Relaxed structures from a DFT study of these cases:
- tetrakis(dimethylamido)zirconium adsorbed on a full inhibitor layer of (dimethylamino)trimethylsilane (bound by SiMe3(NMe2) + H* → SiC3H9* + C2H7N; 3.0 per nm²) on hydroxylated monoclinic ZrO2(-111), with 4.5 bridging OH per nm²
- the reaction Zr(NMe2)4 → Zr(NMe2)3* + NMe2* (Zr(NMe2)4 = tetrakis(dimethylamido)zirconium) at a full inhibitor layer of (dimethylamino)trimethylsilane (bound by SiMe3(NMe2) + H* → SiC3H9* + C2H7N; 3.0 per nm²) on hydroxylated monoclinic ZrO2(-111), with 4.5 bridging OH per nm²
- the reaction O-[C3H9Si]* + Zr(NMe2)4 → O-Zr(NMe2)3* + [C3H9Si]NMe2 (Zr(NMe2)4 = tetrakis(dimethylamido)zirconium) at a full inhibitor layer of (dimethylamino)trimethylsilane (bound by SiMe3(NMe2) + H* → SiC3H9* + C2H7N; 3.0 per nm²) on hydroxylated monoclinic ZrO2(-111), with 4.5 bridging OH per nm²
- the reaction O-H* + Zr(NMe2)4 → O-Zr(NMe2)3* + HNMe2 (Zr(NMe2)4 = tetrakis(dimethylamido)zirconium) at a full inhibitor layer of (dimethylamino)trimethylsilane (bound by SiMe3(NMe2) + H* → SiC3H9* + C2H7N; 3.0 per nm²) on hydroxylated monoclinic ZrO2(-111), with 4.5 bridging OH per nm²
- tetrakis(dimethylamido)zirconium adsorbed on a full inhibitor layer of (dimethylamino)trimethylsilane (bound by SiMe3(NMe2) + H* → SiC3H9* + C2H7N; 3.0 per nm²), less one molecule per cell, on hydroxylated monoclinic ZrO2(-111), with 4.5 bridging OH per nm²
- the reaction O-H* + Zr(NMe2)4 → O-Zr(NMe2)3* + HNMe2 (Zr(NMe2)4 = tetrakis(dimethylamido)zirconium) at a full inhibitor layer of (dimethylamino)trimethylsilane (bound by SiMe3(NMe2) + H* → SiC3H9* + C2H7N; 3.0 per nm²), less one molecule per cell, on hydroxylated monoclinic ZrO2(-111), with 4.5 bridging OH per nm²
- the reaction Zr(NMe2)4 → Zr(NMe2)3* + NMe2* (Zr(NMe2)4 = tetrakis(dimethylamido)zirconium) at a full inhibitor layer of (dimethylamino)trimethylsilane (bound by SiMe3(NMe2) + H* → SiC3H9* + C2H7N; 3.0 per nm²), less one molecule per cell, on hydroxylated monoclinic ZrO2(-111), with 4.5 bridging OH per nm²
- the reaction O-[C3H9Si]* + Zr(NMe2)4 → O-Zr(NMe2)3* + [C3H9Si]NMe2 (Zr(NMe2)4 = tetrakis(dimethylamido)zirconium) at a full inhibitor layer of (dimethylamino)trimethylsilane (bound by SiMe3(NMe2) + H* → SiC3H9* + C2H7N; 3.0 per nm²), less one molecule per cell, on hydroxylated monoclinic ZrO2(-111), with 4.5 bridging OH per nm²

They can include metastable forms and reference structures, such as a clean host or a free molecule. Learned potentials proposed many of the starting structures, and made any amorphous part.

A slab (C20H68N4O78Si4Zr37), relaxed in r2SCAN+rVV10 with the first 45 atoms held:
211
Lattice="11.9703 0 0 -4.9808 11.1149 0 0 0 32.5" pbc="T T F"
H 0.136 2.003 6.001
H 6.455 5.707 6.001
H 0.808 9.414 6
H 7.439 2.711 6.131
H 1.79 6.416 6.131
H -3.862 10.115 6.135
O -0.314 2.757 6.399
O 6.005 6.461 6.4
O 0.357 10.167 6.4
O 7.946 3.331 6.665
O 2.297 7.037 6.664
O -3.355 10.739 6.665
O 10.665 0.424 7.316
O 5.014 4.129 7.315
O -0.636 7.834 7.316
O 4.149 0.677 7.63
O 8.146 0.699 7.563
Zr 9.684 2.355 7.648
O -1.501 4.382 7.631
O 2.496 4.404 7.561
Zr 4.033 6.059 7.648
O -3.155 8.109 7.562
O 4.819 8.087 7.63
Zr -1.617 9.764 7.648
Zr 3.741 2.632 8.046
Zr -1.91 6.337 8.046
Zr 4.411 10.042 8.046
Zr 6.226 0.108 8.101
Zr 0.575 3.813 8.1
Zr 6.894 7.518 8.101
O 1.751 2.014 8.175
O 8.07 5.719 8.178
O 2.42 9.424 8.178
Zr 0.501 0.4 8.405
Zr 6.821 4.106 8.405
Zr 1.17 7.811 8.405
O 5.89 2.14 8.743
O 0.24 5.845 8.743
O 6.559 9.55 8.743
O -0.659 2.231 9.026
O 5.661 5.936 9.027
O 0.01 9.641 9.027
O 8.57 3.07 9.241
O 2.919 6.775 9.241
O -2.731 10.48 9.241
O 3.785 2.992 9.991
O -1.874 6.708 10.004
O 4.461 10.412 9.992
O 6.677 0.174 10.309
O 1.021 3.876 10.31
O 7.335 7.56 10.295
O 0.248 0.324 10.532
O 6.578 4.024 10.538
O 0.919 7.722 10.536
Zr 6.235 9.425 10.848
Zr 5.543 2.022 10.858
Zr -0.117 5.748 10.866
O 4.261 0.464 11.147
Zr -0.249 2.308 11.129
O -1.387 4.169 11.129
Zr 6.064 6.025 11.118
O 4.917 7.875 11.095
Zr 0.411 9.724 11.125
Zr 8.623 3.532 11.264
Zr 2.964 7.226 11.268
Zr -2.702 10.911 11.301
O 9.744 1.729 11.385
O 4.091 5.439 11.387
O -1.552 9.143 11.382
Zr 8.443 0.157 11.581
Zr 2.771 3.875 11.588
Zr -2.887 7.611 11.649
O 1.821 1.838 11.924
O 8.142 5.567 11.91
O 2.49 9.255 11.892
O -4.007 9.38 11.973
O 7.306 1.979 12.059
O 1.639 5.681 12.077
O 4.577 3.034 12.424
O -1.079 6.734 12.468
O 5.287 10.396 12.478
O 6.141 6.486 13.132
O -0.235 2.619 13.164
O 0.427 10.03 13.155
O 8.915 3.593 13.471
O 3.256 7.274 13.481
O -2.437 10.978 13.564
O 8.116 0.025 13.682
O 2.467 3.742 13.706
O -3.171 7.489 13.81
Zr 7.878 5.451 14.036
Zr 2.197 9.13 14.03
Zr 1.534 1.709 14.071
O 5.664 1.435 14.32
Zr 7.677 1.993 14.356
Zr 4.565 3.282 14.385
O 0.036 5.16 14.42
Zr -1.1 7.002 14.435
Zr 5.257 10.692 14.432
O 6.594 3.843 14.477
Zr 2.047 5.696 14.456
Zr -1.249 3.544 14.626
Zr 5.072 7.254 14.612
O 0.961 7.55 14.553
Zr -0.597 10.957 14.605
O 0.289 0.156 14.719
O 6.412 8.871 14.699
O 4.164 5.342 14.941
O 9.771 1.613 14.959
O -1.486 9.045 15.047
Zr -3.613 9.43 15.026
O 3.983 9.109 15.072
O 3.317 1.737 15.152
O -2.332 5.389 15.155
O 6.79 6.317 15.626
O 0.486 2.812 15.665
O 1.179 10.143 15.673
H 1.006 3.569 15.993
H 1.666 10.924 16.009
O 7.348 1.559 16.339
O 1.906 5.226 16.462
H 0.183 7.852 16.538
H 11.546 0.928 17.013
O -3.604 9.417 17.007
H 3.591 10.238 17.039
H -1.636 10.807 16.967
H 8.995 3.752 17.094
H 4.418 7.285 17.078
H -1.539 7.671 17.076
H 1.297 0.779 17.245
H 6.419 3.64 17.183
H 4.838 4.444 17.161
H 9.003 5.877 17.248
Si 6.598 6.115 17.248
H 5.779 8.445 17.245
H 4.95 0.484 17.263
H 10.423 2.69 17.254
H 2.856 2.543 17.375
C -0.5 7.784 17.386
H 5.167 10.942 17.408
C 5.836 4.461 17.606
C 5.376 7.489 17.588
C 0.373 1.054 17.749
Si 8.272 1.489 17.685
C 9.453 2.946 17.679
C 4.117 10.92 17.709
C -0.828 10.984 17.686
H 0.426 2.118 17.975
H -0.559 4.749 17.999
Si 1.964 4.804 18.045
C 8.293 6.22 18.003
H -0.2 6.934 17.992
H 2.149 9.054 18.127
H 8.552 7.255 18.22
C 2.787 3.13 18.293
Si -0.263 9.334 18.365
H 3.69 0.486 18.464
H 5.093 7.61 18.627
H 3.795 3.246 18.691
H 9.638 3.355 18.674
H 5.728 4.281 18.677
H 4.102 10.458 18.696
C 0.221 4.725 18.761
H 8.415 5.603 18.89
H 2.74 7.033 18.905
N 0.179 0.293 18.961
H 2.219 2.54 19.014
C 1.499 9.325 18.959
H 6.204 1.328 19.121
H 3.975 5.797 19.127
C 2.903 5.986 19.148
C 7.223 1.703 19.237
H 0.082 3.811 19.34
Zr -3.789 9.678 19.298
H 0.043 5.555 19.446
H 1.835 10.282 19.352
H 10.285 1.124 19.5
H 7.151 2.759 19.504
H -1.793 7.116 19.668
H 1.634 8.576 19.743
N -1.334 9.187 19.81
C 11.298 0.995 19.896
H 7.679 1.187 20.088
H -0.288 2.001 20.109
H 5.343 9.767 20.122
H 2.564 5.822 20.177
N 6.877 8.319 20.17
H 6.379 6.264 20.309
C -1.412 7.835 20.391
H 4.791 8.134 20.495
H -0.72 11.096 20.533
H 2.013 1.277 20.631
H 8.078 6.642 20.633
C 5.611 8.853 20.647
H -0.426 7.489 20.732
H 11.23 0.456 20.839
C 7.062 7.009 20.752
C -0.768 10.059 20.866
H 0.243 9.731 21.13
H -2.07 7.856 21.265
N -3.586 10.485 21.276
C 1.803 0.731 21.552
H 5.645 9.071 21.726
H -1.396 10.012 21.749
H 6.84 7.022 21.831
H 1.025 1.285 22.102
H 2.707 0.781 22.182
H 7.848 8.793 22.408
C -3.812 9.827 22.542
H -4.586 10.344 23.137
H -2.908 9.822 23.181

A slab (C15H53N3O78Si3Zr37), relaxed in r2SCAN+rVV10 with the first 45 atoms held:
189
Lattice="11.9703 0 0 -4.9808 11.1149 0 0 0 32.5" pbc="T T F"
H 0.136 2.003 6.001
H 6.455 5.707 6.001
H 0.808 9.414 6
H 7.439 2.711 6.131
H 1.79 6.416 6.131
H -3.862 10.115 6.135
O -0.314 2.757 6.399
O 6.005 6.461 6.4
O 0.357 10.167 6.4
O 7.946 3.331 6.665
O 2.297 7.037 6.664
O -3.355 10.739 6.665
O 10.665 0.424 7.316
O 5.014 4.129 7.315
O -0.636 7.834 7.316
O 4.149 0.677 7.63
O 8.146 0.699 7.563
Zr 9.684 2.355 7.648
O -1.501 4.382 7.631
O 2.496 4.404 7.561
Zr 4.033 6.059 7.648
O -3.155 8.109 7.562
O 4.819 8.087 7.63
Zr -1.617 9.764 7.648
Zr 3.741 2.632 8.046
Zr -1.91 6.337 8.046
Zr 4.411 10.042 8.046
Zr 6.226 0.108 8.101
Zr 0.575 3.813 8.1
Zr 6.894 7.518 8.101
O 1.751 2.014 8.175
O 8.07 5.719 8.178
O 2.42 9.424 8.178
Zr 0.501 0.4 8.405
Zr 6.821 4.106 8.405
Zr 1.17 7.811 8.405
O 5.89 2.14 8.743
O 0.24 5.845 8.743
O 6.559 9.55 8.743
O -0.659 2.231 9.026
O 5.661 5.936 9.027
O 0.01 9.641 9.027
O 8.57 3.07 9.241
O 2.919 6.775 9.241
O -2.731 10.48 9.241
O 3.789 3.015 9.99
O -1.861 6.727 9.995
O 4.476 10.436 9.981
O 6.675 0.185 10.302
O 1.028 3.886 10.308
O 7.351 7.584 10.31
O 0.252 0.321 10.541
O 6.571 4.027 10.538
O 0.911 7.722 10.54
Zr 5.545 2.032 10.854
Zr -0.107 5.74 10.861
Zr 6.235 9.435 10.858
O -1.406 4.168 11.039
O 4.919 7.876 11.048
O 4.244 0.47 11.071
Zr -0.257 2.325 11.133
Zr 6.055 6.035 11.132
Zr 0.406 9.733 11.134
Zr 8.62 3.545 11.268
Zr 2.965 7.243 11.262
Zr -2.689 10.934 11.282
O 9.761 1.737 11.434
O 4.095 5.445 11.405
O -1.549 9.136 11.425
Zr 8.435 0.165 11.563
Zr 2.772 3.883 11.596
Zr -2.878 7.581 11.62
O 1.817 1.856 11.905
O 8.118 5.568 11.906
O 2.484 9.273 11.866
O 7.302 1.987 12.066
O 1.642 5.69 12.08
O -4.001 9.392 12.066
O 4.569 3.002 12.437
O 5.221 10.337 12.441
O -1.125 6.608 12.476
O -0.157 2.871 13.135
O 0.463 10.19 13.131
O 6.136 6.513 13.156
O 3.314 7.317 13.449
O 8.932 3.628 13.463
O -2.352 11.03 13.511
O 8.136 0.049 13.67
O 2.473 3.775 13.725
O -3.173 7.489 13.757
Zr 1.559 1.765 14.045
Zr 2.212 9.165 14.006
Zr 7.867 5.462 14.053
O 0.889 7.625 14.212
O 0.225 0.224 14.262
O 5.699 1.475 14.437
Zr 7.713 2.011 14.359
Zr 4.572 3.301 14.398
Zr 2.088 5.807 14.409
Zr -1.084 7.023 14.434
Zr 5.239 10.714 14.394
O 6.622 3.853 14.5
Zr -3.583 9.508 14.533
Zr -1.23 3.583 14.64
O 0.132 5.212 14.742
Zr 5.077 7.28 14.663
O 6.415 8.908 14.652
Zr -0.552 10.99 14.662
O 9.819 1.667 14.883
O 4.186 5.314 14.909
O -1.466 9.029 14.985
O -2.338 5.404 15.134
O 3.986 9.121 15.084
O 3.312 1.757 15.172
O 1.219 10.144 15.638
O 0.426 2.614 15.717
O 6.773 6.317 15.694
H 1.733 10.895 16.012
O 7.562 1.422 16.339
H 0.93 3.166 16.323
O 2.282 6.509 16.306
O -3.591 10.04 16.465
H -0.521 7.855 16.908
H 10.73 0.267 16.961
H 9.094 3.772 16.958
H -0.892 10.191 16.993
H 4.359 10.224 17.011
H 4.834 0.741 17.094
H -0.664 6.074 17.11
H 6.409 3.501 17.223
H 4.816 4.303 17.25
H 10.594 2.846 17.29
Si 6.576 6.015 17.307
H 4.356 7.13 17.258
C -0.258 6.995 17.54
C 4.829 11.09 17.486
Si 8.608 1.419 17.596
C 9.568 3.037 17.618
C 5.838 4.33 17.647
H 9.003 5.832 17.573
H 5.656 8.308 17.578
H 2.078 9.342 17.641
Si 1.605 6.913 17.735
C -0.522 10.98 17.663
C 5.306 7.293 17.787
H 1.81 2.455 18.136
C 8.199 6.259 18.17
H 0.355 10.55 18.156
H 8.412 7.325 18.294
C 2.162 8.568 18.403
Zr -3.458 10.674 18.355
H 2.22 4.65 18.534
H -0.772 7.156 18.492
H 5.132 10.771 18.486
N 3.426 0.233 18.586
H 0.25 3.205 18.555
H 9.624 3.51 18.601
H 5.766 4.167 18.727
H 5.048 7.243 18.847
H 3.186 8.556 18.774
C 1.021 2.496 18.897
C 2.096 5.626 19.003
N 0.5 1.179 19.167
C 7.658 1.234 19.195
H 4.267 2.068 19.223
H 8.221 5.787 19.156
H 1.511 8.84 19.241
H 7.198 0.245 19.261
H 6.866 1.98 19.28
H 3.054 5.885 19.457
C 3.899 1.114 19.631
H 6.303 9.157 19.723
H 1.471 2.942 19.798
H 1.363 5.526 19.807
N -3.565 9.227 19.828
H 10.662 1.853 20.038
H 8.322 1.344 20.057
H 4.73 0.656 20.186
C -0.438 1.218 20.264
H 3.098 1.332 20.339
H 7.051 7.658 20.276
C 7.131 8.755 20.317
H -1.519 9.094 20.257
H 11.158 0.221 20.507
H -2.421 7.59 20.529
C -2.471 8.688 20.605
H 0.025 1.627 21.177
H 6.962 9.057 21.363
H -2.576 8.932 21.673

A slab (C17H60N4O78Si3Zr37), relaxed in r2SCAN+rVV10 with the first 45 atoms held:
199
Lattice="11.9703 0 0 -4.9808 11.1149 0 0 0 30" pbc="T T F"
H 0.136 2.003 6.001
H 6.455 5.707 6.001
H 0.808 9.414 6
H 7.439 2.711 6.131
H 1.79 6.416 6.131
H -3.862 10.115 6.135
O -0.314 2.757 6.399
O 6.005 6.461 6.4
O 0.357 10.167 6.4
O 7.946 3.331 6.665
O 2.297 7.037 6.664
O -3.355 10.739 6.665
O 10.665 0.424 7.316
O 5.014 4.129 7.315
O -0.636 7.834 7.316
O 4.149 0.677 7.63
O 8.146 0.699 7.563
Zr 9.684 2.355 7.648
O -1.501 4.382 7.631
O 2.496 4.404 7.561
Zr 4.033 6.059 7.648
O -3.155 8.109 7.562
O 4.819 8.087 7.63
Zr -1.617 9.764 7.648
Zr 3.741 2.632 8.046
Zr -1.91 6.337 8.046
Zr 4.411 10.042 8.046
Zr 6.226 0.108 8.101
Zr 0.575 3.813 8.1
Zr 6.894 7.518 8.101
O 1.751 2.014 8.175
O 8.07 5.719 8.178
O 2.42 9.424 8.178
Zr 0.501 0.4 8.405
Zr 6.821 4.106 8.405
Zr 1.17 7.811 8.405
O 5.89 2.14 8.743
O 0.24 5.845 8.743
O 6.559 9.55 8.743
O -0.659 2.231 9.026
O 5.661 5.936 9.027
O 0.01 9.641 9.027
O 8.57 3.07 9.241
O 2.919 6.775 9.241
O -2.731 10.48 9.241
O 3.795 3.002 9.987
O -1.873 6.7 9.994
O 4.467 10.414 9.989
O 6.671 0.175 10.316
O 1.021 3.883 10.3
O 7.35 7.588 10.315
O 0.249 0.306 10.539
O 6.57 4.023 10.535
O 0.916 7.732 10.541
Zr 5.554 2.028 10.863
Zr -0.108 5.741 10.859
Zr 6.228 9.439 10.857
O 4.259 0.464 11.112
Zr -0.257 2.313 11.118
O -1.402 4.175 11.099
Zr 6.06 6.025 11.127
O 4.925 7.876 11.08
Zr 0.4 9.737 11.185
Zr 8.613 3.528 11.272
Zr 2.962 7.249 11.264
Zr -2.677 10.938 11.278
O 9.744 1.729 11.396
O 4.1 5.448 11.401
O -1.572 9.145 11.385
Zr 8.425 0.164 11.583
Zr 2.781 3.878 11.567
Zr -2.874 7.574 11.607
O 1.821 1.85 11.878
O 8.118 5.545 11.924
O 2.482 9.273 11.891
O 7.295 1.981 12.066
O 1.647 5.693 12.057
O -3.999 9.395 12.105
O 4.574 3.004 12.44
O -1.078 6.735 12.439
O 5.234 10.36 12.442
O -0.217 2.71 13.117
O 6.139 6.482 13.155
O 0.428 10.05 13.223
O 8.888 3.594 13.489
O 3.24 7.312 13.462
O -2.337 11.031 13.52
O 8.12 0.049 13.696
O 2.449 3.75 13.659
O -3.2 7.43 13.724
Zr 1.534 1.756 14.02
Zr 2.179 9.145 14.037
Zr 7.83 5.433 14.075
O 0.262 0.185 14.343
O -0.002 5.154 14.346
Zr 7.691 2.003 14.431
Zr 4.54 3.3 14.406
Zr 2.025 5.705 14.373
Zr -1.111 6.978 14.419
Zr -3.552 9.468 14.411
Zr 5.249 10.706 14.393
O 5.681 1.459 14.483
O 6.574 3.86 14.484
Zr -1.25 3.545 14.6
Zr 5.06 7.277 14.612
O 0.94 7.546 14.575
O 6.456 8.869 14.615
Zr -0.602 11.005 14.836
O 9.827 1.606 14.926
O 4.098 5.362 14.883
O -1.542 8.983 14.955
O 3.277 1.793 15.131
O 4.017 9.119 15.082
O -2.378 5.393 15.165
O 0.449 2.756 15.657
O 1.3 10.151 15.709
O 6.578 6.288 15.797
H 0.967 3.491 16.055
H 1.832 10.865 16.094
H 8.242 7.853 16.235
O 7.608 1.799 16.444
O 1.758 5.168 16.357
H 6.222 9.925 16.676
N -3.612 9.983 16.688
H -0.023 0.439 16.757
H -0.392 7.669 16.835
H 2.234 8.366 16.937
H 5.67 3.352 16.953
H -1.045 6.002 17.049
O -0.865 10.984 16.972
H 4.251 4.469 17.079
H 3.523 7.176 17.139
C -3.496 8.56 17.055
C 7.053 10.519 17.091
H 4.264 10.377 17.181
H 2.18 1.69 17.259
H 0.004 10.776 17.332
H 8.459 4.421 17.426
Si 6.388 5.715 17.353
H -2.472 8.311 17.365
C 5.248 4.231 17.459
C -0.374 6.764 17.457
H 10.071 3.386 17.605
Si 1.389 6.129 17.626
C 2.589 7.551 17.566
H 10.817 1.801 17.729
Si 8.355 1.513 17.876
H 8.77 6.071 17.949
H 7.794 8.298 17.864
C 8.057 5.248 18.007
H 5.406 7.986 17.973
C 3.751 10.808 18.041
C 9.995 2.414 18.098
H 1.004 2.681 18.12
C 2.002 2.234 18.199
H 2.747 3.039 18.215
H 0.659 9.257 18.25
H 2.836 10.232 18.16
H 6.899 10.488 18.176
H -0.793 7.057 18.424
H 5.134 3.938 18.507
C 5.688 7.057 18.473
H 2.841 7.967 18.542
Zr -2.336 10.668 18.595
H 4.37 10.624 18.926
H 4.808 6.699 19.01
H 6.213 1.447 19.126
H 7.995 4.931 19.05
H 10.169 2.6 19.163
H 6.437 7.316 19.224
N 2.109 1.348 19.333
C 7.192 1.912 19.287
C 1.519 5.318 19.3
C 0.574 9.425 19.325
H 7.031 2.979 19.431
H 0.794 4.517 19.445
H 2.514 4.915 19.495
H 1.449 10.007 19.655
N -0.657 10.075 19.677
H 0.665 8.437 19.809
N -3.52 9.613 19.993
H 1.32 6.083 20.057
H 7.598 1.509 20.22
H -2.174 8.01 20.164
H 6.946 11.062 20.246
H 8.099 7.54 20.347
H 6.364 9.39 20.372
C 1.873 1.971 20.606
H 0.887 2.459 20.637
C -3.14 8.337 20.558
C 7.212 10.061 20.595
H 2.622 2.744 20.83
C -0.664 10.324 21.107
H 1.901 1.227 21.403
H -1.615 10.749 21.428
H 0.138 11.022 21.391
H -3.052 8.39 21.655
H -0.505 9.395 21.678
H 7.293 10.103 21.694

A slab (C17H60N4O78Si3Zr37), relaxed in r2SCAN+rVV10 with the first 45 atoms held:
199
Lattice="11.9703 0 0 -4.9808 11.1149 0 0 0 30" pbc="T T F"
H 0.136 2.003 6.001
H 6.455 5.707 6.001
H 0.808 9.414 6
H 7.439 2.711 6.131
H 1.79 6.416 6.131
H -3.862 10.115 6.135
O -0.314 2.757 6.399
O 6.005 6.461 6.4
O 0.357 10.167 6.4
O 7.946 3.331 6.665
O 2.297 7.037 6.664
O -3.355 10.739 6.665
O 10.665 0.424 7.316
O 5.014 4.129 7.315
O -0.636 7.834 7.316
O 4.149 0.677 7.63
O 8.146 0.699 7.563
Zr 9.684 2.355 7.648
O -1.501 4.382 7.631
O 2.496 4.404 7.561
Zr 4.033 6.059 7.648
O -3.155 8.109 7.562
O 4.819 8.087 7.63
Zr -1.617 9.764 7.648
Zr 3.741 2.632 8.046
Zr -1.91 6.337 8.046
Zr 4.411 10.042 8.046
Zr 6.226 0.108 8.101
Zr 0.575 3.813 8.1
Zr 6.894 7.518 8.101
O 1.751 2.014 8.175
O 8.07 5.719 8.178
O 2.42 9.424 8.178
Zr 0.501 0.4 8.405
Zr 6.821 4.106 8.405
Zr 1.17 7.811 8.405
O 5.89 2.14 8.743
O 0.24 5.845 8.743
O 6.559 9.55 8.743
O -0.659 2.231 9.026
O 5.661 5.936 9.027
O 0.01 9.641 9.027
O 8.57 3.07 9.241
O 2.919 6.775 9.241
O -2.731 10.48 9.241
O 3.795 3 9.987
O -1.873 6.7 9.994
O 4.465 10.415 9.99
O 6.671 0.175 10.317
O 1.021 3.882 10.301
O 7.349 7.588 10.314
O 0.249 0.306 10.538
O 6.57 4.023 10.535
O 0.917 7.731 10.542
Zr 5.555 2.027 10.864
Zr -0.109 5.741 10.859
Zr 6.227 9.439 10.857
O 4.259 0.464 11.112
Zr -0.257 2.312 11.117
O -1.402 4.175 11.101
Zr 6.06 6.025 11.128
O 4.925 7.876 11.08
Zr 0.4 9.737 11.184
Zr 8.612 3.526 11.273
Zr 2.963 7.249 11.263
Zr -2.678 10.938 11.278
O 9.744 1.729 11.396
O 4.1 5.446 11.401
O -1.572 9.145 11.385
Zr 8.424 0.165 11.587
Zr 2.782 3.875 11.568
Zr -2.875 7.575 11.607
O 1.821 1.848 11.879
O 8.118 5.546 11.923
O 2.482 9.274 11.891
O 7.295 1.98 12.068
O 1.648 5.692 12.056
O -4 9.396 12.104
O 4.575 2.999 12.443
O -1.079 6.738 12.437
O 5.235 10.361 12.445
O -0.214 2.708 13.115
O 6.137 6.481 13.155
O 0.429 10.053 13.223
O 8.886 3.594 13.49
O 3.242 7.31 13.46
O -2.34 11.03 13.523
O 8.119 0.049 13.703
O 2.45 3.748 13.659
O -3.2 7.432 13.723
Zr 1.533 1.755 14.024
Zr 2.18 9.143 14.035
Zr 7.83 5.434 14.072
O -0.001 5.155 14.335
O 0.262 0.184 14.356
Zr 7.696 2.005 14.449
Zr 4.542 3.298 14.41
Zr 2.025 5.702 14.367
Zr -1.111 6.98 14.416
Zr -3.554 9.469 14.418
Zr 5.249 10.704 14.395
O 5.688 1.458 14.506
O 6.574 3.86 14.484
Zr -1.25 3.55 14.59
Zr 5.058 7.274 14.615
O 0.942 7.543 14.57
O 6.455 8.866 14.617
Zr -0.602 11.004 14.838
O 9.832 1.606 14.916
O 4.096 5.361 14.884
O -1.543 8.985 14.956
O 3.277 1.792 15.131
O 4.015 9.115 15.082
O -2.374 5.397 15.155
O 0.443 2.761 15.658
O 1.296 10.136 15.71
O 6.578 6.282 15.796
H 0.962 3.5 16.052
H 1.833 10.837 16.105
H 8.233 7.848 16.232
O 1.749 5.149 16.35
O 7.644 1.835 16.468
H 6.22 9.921 16.674
N -3.614 9.974 16.701
H -0.031 0.433 16.819
H -0.363 7.676 16.822
H 5.669 3.326 16.947
H 2.312 8.298 16.922
H -1.039 6.015 17.028
O -0.866 10.979 16.973
H 4.258 4.454 17.073
C -3.492 8.548 17.054
C 7.048 10.501 17.114
H 3.561 7.078 17.2
H 4.301 10.37 17.186
H 2.158 1.654 17.263
Si 6.408 5.683 17.344
H -2.463 8.299 17.346
H 0.001 10.769 17.337
H 10.674 2.163 17.379
C 5.254 4.209 17.45
H 8.494 4.384 17.355
C -0.363 6.77 17.443
Si 1.386 6.103 17.627
C 2.624 7.492 17.585
Si 8.341 1.477 17.912
H 8.794 6.022 17.923
H 7.811 8.279 17.87
C 8.087 5.193 17.96
H 5.438 7.944 18.008
H 2.774 10.182 17.993
C 3.697 10.758 18.006
H 0.97 2.627 18.129
C 1.978 2.201 18.201
C 9.996 2.309 18.223
H 2.709 3.019 18.203
H 0.674 9.237 18.231
H 6.888 10.43 18.196
H 9.945 3.375 18.448
H -0.788 7.066 18.406
H 5.139 3.919 18.499
C 5.741 7.015 18.497
H 2.851 7.93 18.557
Zr -2.329 10.645 18.6
H 4.216 10.517 18.939
H 8.03 4.847 18.995
H 6.177 1.39 19.132
H 10.463 1.82 19.086
H 4.879 6.651 19.059
H 6.511 7.276 19.224
N 2.112 1.323 19.34
C 7.153 1.854 19.308
C 1.473 5.278 19.296
C 0.594 9.406 19.307
H 0.736 4.484 19.42
H 6.99 2.921 19.455
H 2.459 4.864 19.513
H 1.469 9.989 19.631
N -0.637 10.055 19.664
H 0.689 8.418 19.79
N -3.501 9.581 20.004
H 1.264 6.041 20.053
H 7.547 1.449 20.246
H -2.149 7.982 20.166
H 6.963 11.025 20.268
H 8.128 7.511 20.381
H 6.388 9.351 20.403
C 1.879 1.948 20.612
H 0.886 2.421 20.649
C -3.108 8.31 20.573
C 7.235 10.026 20.617
H 2.618 2.733 20.827
C -0.636 10.305 21.095
H 1.926 1.208 21.411
H -1.588 10.724 21.422
H 0.163 11.01 21.372
H -3.002 8.373 21.668
H -0.466 9.379 21.666
H 7.327 10.071 21.715
